Relaxed structures: I4/mmm Pt2Si(100) on Pm-3m VIr3(100)

2 cells of Pt2Si(100) on 3 of VIr3(100), with [010] along [010]; the film is strained by −3.5% and −4.3% in the plane and +5.0% along its normal. The learned potential PET-MAD placed the film on the substrate, for up to three pairs of terminations. DFT then relaxed up to 6 Å on each side of the interface, with the rest of the substrate held and the rest of the film rigid, and the same atoms of each slab alone.

The interface (36 Ir, 24 Pt, 12 Si and 12 V atoms), relaxed in r2SCAN+rVV10:
84
Lattice="3.7997 0 0 0 11.399 0 0 0 40.32" pbc="T T F"
Ir 1.906 -0.001 7.332
Ir 0.002 1.901 7.331
Ir 1.906 3.799 7.332
Ir 0.002 5.7 7.331
Ir 1.906 7.599 7.332
Ir 0.002 9.5 7.331
V 0.005 0 9.05
V 0.005 3.8 9.05
V 0.005 7.6 9.05
Ir 1.898 1.899 9.115
Ir 1.898 5.699 9.115
Ir 1.898 9.498 9.115
Ir 1.899 0.001 11.038
Ir 0 1.9 11.038
Ir 1.899 3.8 11.038
Ir 0 5.699 11.038
Ir 1.899 7.6 11.038
Ir 0 9.499 11.038
V 0 0 12.915
Ir 1.9 1.9 12.915
V 0 3.8 12.915
Ir 1.9 5.699 12.915
V 0 7.599 12.915
Ir 1.9 9.499 12.915
Ir 1.9 0 14.815
Ir 0 1.9 14.815
Ir 1.9 3.8 14.815
Ir 0 5.699 14.815
Ir 1.9 7.599 14.815
Ir 0 9.499 14.815
V 0.001 0.001 16.639
V 0.001 3.798 16.639
V 0.001 7.599 16.633
Ir 1.899 5.672 16.702
Ir 1.899 9.526 16.703
Ir 1.899 1.899 16.752
Ir 3.799 5.709 18.597
Ir 1.899 7.598 18.561
Ir 3.799 9.488 18.598
Ir 1.899 0.022 18.697
Ir 3.799 1.899 18.746
Ir 1.899 3.777 18.696
V 3.799 3.875 20.342
V 3.799 11.322 20.343
V 3.799 7.597 20.361
Ir 1.898 5.747 20.49
Ir 1.898 9.448 20.491
Ir 1.899 1.901 20.728
Si 1.897 4.604 22.529
Pt 3.797 6.148 22.534
Pt 3.797 9.041 22.536
Si 1.897 10.583 22.533
Pt 3.797 0.576 22.722
Pt 3.797 3.211 22.72
Pt 1.897 6.132 24.623
Si 3.797 7.593 24.55
Pt 1.897 9.053 24.624
Pt 1.896 0.443 24.774
Pt 1.896 3.343 24.772
Si 3.796 1.893 24.859
Pt 3.796 6.213 26.719
Pt 3.796 8.97 26.719
Pt 3.796 0.464 26.819
Pt 3.796 3.322 26.818
Si 1.896 4.784 26.754
Si 1.896 10.4 26.755
Pt 1.896 0.434 28.833
Pt 1.896 3.35 28.833
Pt 1.896 6.134 28.833
Pt 1.896 9.05 28.833
Si 3.796 1.892 28.858
Si 3.796 7.592 28.858
Pt 3.793 0.49 30.878
Pt 3.793 3.295 30.876
Pt 3.793 6.19 30.878
Pt 3.793 8.994 30.876
Si 1.894 4.742 31.005
Si 1.894 10.441 31.005
Pt 1.892 0.474 32.96
Si 3.793 1.891 33.026
Pt 1.892 3.303 32.956
Pt 1.892 6.173 32.96
Si 3.793 7.591 33.026
Pt 1.892 9.003 32.956

The strained slab of I4/mmm Pt2Si(100) alone (24 Pt and 12 Si atoms), relaxed in r2SCAN+rVV10:
36
Lattice="3.7997 0 0 0 11.399 0 0 0 24" pbc="T T F"
Si 1.891 4.735 6.727
Si 1.891 10.435 6.727
Pt 3.791 0.425 6.869
Pt 3.791 3.345 6.868
Pt 3.791 6.125 6.869
Pt 3.791 9.045 6.868
Si 3.791 1.886 8.822
Si 3.791 7.585 8.822
Pt 1.891 0.438 8.909
Pt 1.891 3.333 8.908
Pt 1.891 6.138 8.909
Pt 1.891 9.033 8.908
Si 1.891 4.736 10.942
Si 1.891 10.435 10.942
Pt 3.791 0.494 10.957
Pt 3.791 3.278 10.957
Pt 3.791 6.193 10.957
Pt 3.791 8.977 10.957
Pt 1.891 0.428 13.018
Si 3.791 1.886 13.043
Pt 1.891 3.344 13.018
Pt 1.891 6.128 13.018
Si 3.791 7.585 13.043
Pt 1.891 9.043 13.018
Pt 3.789 0.484 15.064
Pt 3.788 3.288 15.062
Pt 3.789 6.183 15.064
Pt 3.788 8.988 15.062
Si 1.889 4.736 15.19
Si 1.889 10.435 15.19
Pt 1.887 0.467 17.145
Pt 1.887 3.297 17.141
Pt 1.887 6.167 17.145
Pt 1.887 8.996 17.141
Si 3.788 1.885 17.212
Si 3.788 7.584 17.212

The interface (36 Ir, 24 Pt, 12 Si and 12 V atoms), relaxed in r2SCAN+rVV10:
84
Lattice="3.7997 0 0 0 11.399 0 0 0 40.32" pbc="T T F"
Ir 1.901 1.896 7.229
Ir 1.901 5.696 7.229
Ir 1.901 9.495 7.229
V 0.007 3.798 7.339
V 0.007 7.598 7.339
V 0.007 11.398 7.339
Ir 0.001 1.897 9.102
Ir 1.9 3.798 9.102
Ir 0.001 5.696 9.102
Ir 1.9 7.598 9.102
Ir 0.001 9.496 9.102
Ir 1.9 11.397 9.102
Ir 1.898 1.898 11.024
Ir 1.898 5.697 11.024
Ir 1.898 9.497 11.024
V 0.003 3.798 11.107
V 0.003 7.597 11.107
V 0.003 11.397 11.107
Ir 1.9 0 12.937
Ir 0 1.9 12.937
Ir 1.9 3.8 12.937
Ir 0 5.699 12.937
Ir 1.9 7.599 12.937
Ir 0 9.499 12.937
V 0 0 14.836
Ir 1.9 1.9 14.836
V 0 3.8 14.836
Ir 1.9 5.699 14.836
V 0 7.599 14.836
Ir 1.9 9.499 14.836
Ir 1.9 0.006 16.689
Ir 0 1.899 16.725
Ir 1.9 3.791 16.689
Ir 0 5.701 16.706
Ir 1.9 7.599 16.669
Ir 0 9.495 16.708
Ir 1.9 5.7 18.603
Ir 1.9 9.493 18.608
Ir 1.9 1.897 18.656
V 0.001 7.597 18.655
V 0.001 0.002 18.759
V 0.001 3.794 18.753
Ir 1.9 3.815 20.375
Ir 1.9 7.593 20.361
Ir 1.9 11.382 20.377
Ir 0 5.715 20.5
Ir 0 9.475 20.502
Ir 0 1.903 20.552
Si 0.001 4.606 22.632
Pt 1.901 6.095 22.618
Pt 1.901 9.036 22.63
Si 0.001 10.515 22.659
Pt 1.901 0.528 22.877
Pt 1.901 3.189 22.863
Si 1.901 7.556 24.591
Pt 0.001 6.1 24.733
Pt 0.001 9.014 24.742
Pt 0.002 0.409 24.903
Si 1.901 1.862 24.932
Pt 0.001 3.31 24.892
Pt 1.901 6.18 26.822
Pt 1.901 8.933 26.826
Pt 1.901 0.435 26.926
Pt 1.901 3.283 26.923
Si 0.001 4.751 26.864
Si 0.001 10.364 26.87
Pt 0.001 0.4 28.939
Pt 0.001 3.315 28.939
Pt 0.001 6.099 28.939
Pt 0.001 9.015 28.939
Si 1.902 1.857 28.964
Si 1.902 7.557 28.964
Pt 1.899 0.455 30.984
Pt 1.898 3.26 30.982
Pt 1.899 6.155 30.984
Pt 1.898 8.959 30.982
Si 3.799 4.707 31.111
Si 3.799 10.406 31.111
Pt 3.797 0.439 33.066
Si 1.898 1.856 33.132
Pt 3.797 3.268 33.062
Pt 3.797 6.138 33.066
Si 1.898 7.556 33.132
Pt 3.797 8.968 33.062

The slab of Pm-3m VIr3(100) alone (36 Ir and 12 V atoms), relaxed in r2SCAN+rVV10:
48
Lattice="3.7997 0 0 0 11.399 0 0 0 26.88" pbc="T T F"
Ir 1.901 1.896 6.847
Ir 1.901 5.696 6.847
Ir 1.901 9.495 6.847
V 0.007 3.798 6.957
V 0.007 7.598 6.957
V 0.007 11.398 6.957
Ir 0.001 1.897 8.72
Ir 1.9 3.798 8.72
Ir 0.001 5.696 8.72
Ir 1.9 7.598 8.72
Ir 0.001 9.496 8.72
Ir 1.9 11.397 8.72
Ir 1.898 1.898 10.642
Ir 1.898 5.697 10.642
Ir 1.898 9.497 10.642
V 0.003 3.798 10.726
V 0.003 7.597 10.726
V 0.003 11.397 10.726
Ir 1.9 0 12.555
Ir 0 1.9 12.555
Ir 1.9 3.8 12.555
Ir 0 5.699 12.555
Ir 1.9 7.599 12.555
Ir 0 9.499 12.555
V 0 0 14.455
Ir 1.9 1.9 14.455
V 0 3.8 14.455
Ir 1.9 5.699 14.455
V 0 7.599 14.455
Ir 1.9 9.499 14.455
Ir 1.9 0 16.313
Ir 0 1.9 16.308
Ir 1.9 3.8 16.313
Ir 0 5.7 16.308
Ir 1.9 7.599 16.313
Ir 0 9.499 16.308
Ir 1.9 1.9 18.221
Ir 1.9 5.699 18.221
Ir 1.9 9.499 18.221
V 0.001 0 18.37
V 0.001 3.8 18.37
V 0.001 7.599 18.37
Ir 1.9 0 20.022
Ir 0 1.9 20.025
Ir 1.9 3.8 20.022
Ir 0 5.7 20.025
Ir 1.9 7.599 20.022
Ir 0 9.499 20.025
